Relaxed surfaces of Sb2SeS2 (R3m)

Miller indices refer to the conventional cell with roughly a = 3.9 Å, c = 28.0 Å. A slab's termination, or an adsorbate's site, needn't be the most stable one. Unless it was free, the lattice is the bulk crystal's, which may come from another functional.

A (0001) slab (4 S, 4 Sb and 2 Se atoms), relaxed in r2SCAN+rVV10 with the first 4 atoms held:
10
Lattice="3.9375 0 0 -1.9687 3.4099 0 0 0 30.2371" pbc="T T F"
Sb 0 0 12.117
Se 1.969 1.137 13.701
S 0 2.273 16.536
Sb 0 0 17.941
S 0 0 7.155
Sb 1.969 1.137 8.548
S 0 2.273 10.34
S 1.969 1.137 19.725
Sb 0 2.273 21.511
Se 0 0 23.094

A (11-20) slab (12 S, 12 Sb and 6 Se atoms), relaxed in r2SCAN+rVV10 with the first 10 atoms held:
30
Lattice="6.8199 0 0 2.2733 9.396 0 0 0 24.1237" pbc="T T F"
Sb 6.82 0.012 11.077
Se 4.547 1.596 11.077
S 2.273 4.431 11.077
Sb 6.82 5.836 11.077
S 4.547 7.608 11.077
Sb 3.41 0.012 13.046
Se 1.137 1.596 13.046
S 5.683 4.431 13.046
Sb 3.41 5.836 13.046
S 7.957 7.608 13.046
Sb 6.603 0.004 7.016
Se 4.426 1.37 6.974
S 2.445 4.472 7.11
Sb 7.183 5.714 7.07
S 4.605 7.572 7.162
S 8.047 7.59 8.628
S 5.927 4.484 8.84
Sb 3.664 5.902 8.808
Sb 5.548 9.294 8.838
Se 1.018 1.453 8.853
Se 4.428 1.453 15.27
S 2.518 4.484 15.284
Sb 7.074 5.902 15.316
Sb 8.958 9.294 15.286
S 4.637 7.59 15.495
S 5.855 4.472 17.013
S 8.015 7.572 16.962
Sb 3.193 0.004 17.108
Se 1.016 1.37 17.15
Sb 3.773 5.714 17.054

A (0 1 -1 11) slab (12 S, 12 Sb and 6 Se atoms), relaxed in r2SCAN+rVV10 with the first 12 atoms held:
30
Lattice="3.9375 0 0 1.9687 15.6401 0 0 0 27.0365" pbc="T T F"
S 3.937 8.499 11.237
Se 3.937 3.161 11.702
Sb 1.969 10.252 11.678
S 3.937 12.226 12.412
Sb 1.969 14.215 13.168
S 1.969 5.773 13.286
Sb 3.937 7.526 13.726
Se 1.969 0.435 13.751
S 1.969 9.5 14.46
Sb 3.937 11.489 15.216
S 3.937 3.047 15.334
Se 1.969 13.35 15.799
S 3.937 13.85 7.232
Sb 3.937 0.099 7.739
S 1.969 1.874 8.382
S 1.969 11.084 9.129
Sb 3.937 4.321 9.255
Sb 3.937 12.836 9.482
Se 1.969 5.983 9.74
S 1.969 14.958 10.14
Sb 1.969 1.33 10.989
Sb 1.969 4.772 15.913
S 3.937 6.732 16.8
S 1.969 0.362 17.124
Sb 1.969 8.896 17.431
Sb 3.937 1.856 17.612
Se 3.937 10.737 17.937
S 1.969 4.139 18.476
Sb 3.937 5.913 19.183
Se 1.969 7.882 19.84

A (01-18) slab (12 S, 12 Sb and 6 Se atoms), relaxed in r2SCAN+rVV10 with the first 10 atoms held:
30
Lattice="3.9375 0 0 0 13.0756 0 0 0 27.8274" pbc="T T F"
S 0 11.945 12.041
Sb 1.969 0.669 12.201
S 0 2.734 12.617
Sb 1.969 4.817 13.052
Se 0 6.746 13.336
S 1.969 9.573 14.491
Sb 0 11.374 14.652
S 1.969 0.362 15.067
Sb 0 2.446 15.502
Se 1.969 4.374 15.787
S 0 3.434 7.219
Sb 1.969 5.345 7.368
S 0 7.25 7.717
Sb 1.969 9.874 7.96
Se 0 11.581 8.275
S 1.969 1.104 9.542
Sb 0 2.873 9.647
S 1.969 5.059 9.853
Sb 0 7.209 10.299
Se 1.969 9.151 10.524
S 0 7.026 17.321
Sb 1.969 8.846 17.438
S 0 10.937 17.899
Sb 1.969 0.142 18.038
Se 0 2.014 18.299
S 1.969 4.703 19.352
Sb 0 6.243 19.708
S 1.969 8.724 19.978
Sb 0 10.662 20.377
Se 1.969 12.674 20.632
